Relaxed surfaces of Rb3Pd9Ge4Si2 (Imma)

Miller indices refer to the conventional cell with roughly a = 10.8 Å, b = 7.0 Å, c = 18.3 Å. A slab's termination, or an adsorbate's site, needn't be the most stable one. Unless it was free, the lattice is the bulk crystal's, which may come from another functional.

A (103) slab (16 Ge, 36 Pd, 12 Rb and 8 Si atoms), relaxed in r2SCAN with the first 22 atoms held:
72
Lattice="6.987 0 0 3.4935 18.4993 0 0 0 26.7883" pbc="T T F"
Ge 1.747 0.361 11.399
Ge 8.734 12.425 11.423
Ge 8.734 18.408 11.746
Si 1.747 6.05 11.906
Ge 5.24 12.357 11.989
Rb 5.24 15.555 13.22
Rb 5.24 3.17 13.31
Pd 3.817 6.184 13.257
Pd 6.663 6.184 13.257
Rb 8.734 9.365 13.261
Pd 0.236 0.051 13.374
Pd 3.257 0.051 13.374
Rb 8.734 15.431 13.437
Rb 1.747 3.046 13.528
Rb 5.24 9.236 13.487
Pd 3.17 12.417 13.491
Pd 7.311 12.417 13.491
Ge 1.747 6.244 14.758
Si 5.24 12.551 14.841
Ge 5.24 0.193 15.002
Ge 5.24 6.175 15.325
Ge 5.24 18.24 15.349
Rb 1.747 0.014 7.699
Rb 1.747 6.183 7.889
Rb 5.24 0.084 8.135
Pd 3.288 3.113 8.335
Pd 7.192 3.113 8.335
Ge 5.24 15.359 9.373
Si 5.24 3.411 9.637
Si 1.747 2.809 10.042
Ge 8.734 9.586 10.06
Ge 5.24 8.828 10.153
Ge 8.734 15.494 10.208
Pd 3.754 16.969 10.612
Pd 6.726 16.969 10.612
Pd 3.837 1.689 10.737
Pd 6.644 1.689 10.737
Pd 3.282 4.655 10.746
Pd 7.198 4.655 10.746
Pd 3.171 7.617 10.723
Pd 7.309 7.617 10.723
Pd 3.793 10.766 10.722
Pd 6.688 10.766 10.722
Pd 3.7 13.928 10.731
Pd 6.781 13.928 10.731
Si 5.24 6.182 11.252
Si 8.734 12.432 15.483
Pd 3.289 7.762 15.941
Pd 7.191 7.762 15.941
Pd 3.268 4.613 15.986
Pd 7.212 4.613 15.986
Pd 3.802 11.057 16.022
Pd 6.678 11.057 16.022
Pd 3.761 14.001 16.011
Pd 6.72 14.001 16.011
Pd 7.329 16.962 16.013
Pd 10.138 16.962 16.013
Pd 3.267 1.599 16.095
Pd 7.213 1.599 16.095
Ge 5.24 3.109 16.478
Ge 8.734 9.682 16.618
Si 5.24 15.853 16.741
Si 8.734 15.214 16.977
Ge 5.24 9.168 17.05
Ge 1.747 3.13 17.318
Pd 3.257 9.408 18.429
Pd 7.223 9.408 18.429
Pd 3.6 15.509 18.379
Pd 6.881 15.509 18.379
Rb 1.747 6.323 18.822
Rb 5.24 12.431 18.779
Rb 8.734 12.456 19.153
